Relaxed structures: I4/mmm Y2BiO2(001) on P63mc ZnO(11-20)

2 cells of Y2BiO2(001) on 1 of ZnO(11-20), with [110] along [0001]; the film is strained by +2.7% and −4.6% in the plane and +1.0% along its normal. The learned potential PET-MAD placed the film on the substrate, for up to three pairs of terminations. DFT then relaxed up to 6 Å on each side of the interface, with the rest of the substrate held and the rest of the film rigid, and the same atoms of each slab alone.

The interface (4 Bi, 36 O, 8 Y and 28 Zn atoms), relaxed in r2SCAN+rVV10:
76
Lattice="5.2019 0 0 0 5.5981 0 0 0 48" pbc="T T F"
O 3.242 0.98 6.74
O 0.642 4.628 6.742
Zn 5.065 0.711 6.985
Zn 2.465 4.895 6.988
Zn 2.601 1.911 8.31
Zn 0 3.692 8.309
O 0.631 1.843 8.361
O 3.232 3.761 8.36
O 3.218 0.95 9.958
Zn 5.193 0.916 9.991
O 0.618 4.651 9.959
Zn 2.592 4.683 9.993
O 0.627 1.866 11.581
Zn 2.603 1.866 11.581
Zn 0.002 3.732 11.581
O 3.228 3.732 11.581
Zn 0.002 0.933 13.197
O 3.228 0.933 13.197
O 0.627 4.665 13.197
Zn 2.603 4.665 13.197
O 0.627 1.866 14.813
Zn 2.603 1.866 14.813
Zn 0.002 3.732 14.813
O 3.228 3.732 14.813
Zn 0.002 0.933 16.429
O 3.228 0.933 16.429
O 0.627 4.665 16.429
Zn 2.603 4.665 16.429
O 0.627 1.866 18.045
Zn 2.603 1.866 18.045
Zn 0.002 3.732 18.045
O 3.228 3.732 18.045
Zn 0.002 0.933 19.661
O 3.228 0.933 19.661
O 0.627 4.665 19.661
Zn 2.603 4.665 19.661
O 0.627 1.866 21.277
Zn 2.603 1.866 21.277
Zn 0.002 3.732 21.277
O 3.228 3.732 21.277
Zn 0.006 0.933 22.9
O 3.231 0.917 22.871
O 0.615 4.665 22.889
Zn 2.585 4.657 22.886
Zn 2.57 1.885 24.411
O 0.603 1.882 24.525
O 3.196 3.739 24.518
Zn 5.174 3.752 24.523
O 3.207 0.947 26.064
O 0.598 4.724 26.081
Zn 2.558 4.699 26.126
Zn 5.177 0.982 26.185
Zn 2.383 2.118 27.283
O 3.229 3.742 27.739
O 0.563 2.022 27.779
Zn 0.059 4.162 27.962
Y 0.094 1.302 29.869
Y 2.642 4.17 29.877
O 3.954 2.724 30.918
O 1.371 2.733 30.969
O 1.368 5.575 31.049
O 3.935 5.557 30.989
Y 2.673 1.368 32.133
Y 0.045 4.132 32.065
Bi 0.056 1.351 34.377
Bi 2.657 4.15 34.377
Y 2.655 1.348 36.611
Y 0.054 4.147 36.611
O 1.356 2.747 37.708
O 3.958 2.747 37.707
O 1.357 5.546 37.707
O 3.957 5.546 37.708
Y 0.056 1.347 38.85
Y 2.656 4.146 38.85
Bi 2.655 1.358 41.315
Bi 0.054 4.157 41.315

The strained slab of I4/mmm Y2BiO2(001) alone (4 Bi, 8 O and 8 Y atoms), relaxed in r2SCAN+rVV10:
20
Lattice="5.2019 0 0 0 5.5981 0 0 0 25.6" pbc="T T F"
Y 0.02 1.333 7.16
Y 2.621 4.132 7.159
O 1.321 2.732 8.164
O 3.921 2.732 8.164
O 1.321 5.532 8.164
O 3.922 5.531 8.164
Y 2.621 1.333 9.392
Y 0.02 4.132 9.392
Bi 0.019 1.332 11.489
Bi 2.62 4.131 11.489
Y 2.618 1.33 13.723
Y 0.017 4.129 13.723
O 1.319 2.729 14.82
O 3.921 2.729 14.819
O 1.32 5.528 14.819
O 3.92 5.528 14.82
Y 0.019 1.329 15.963
Y 2.62 4.128 15.963
Bi 2.618 1.339 18.427
Bi 0.017 4.138 18.427
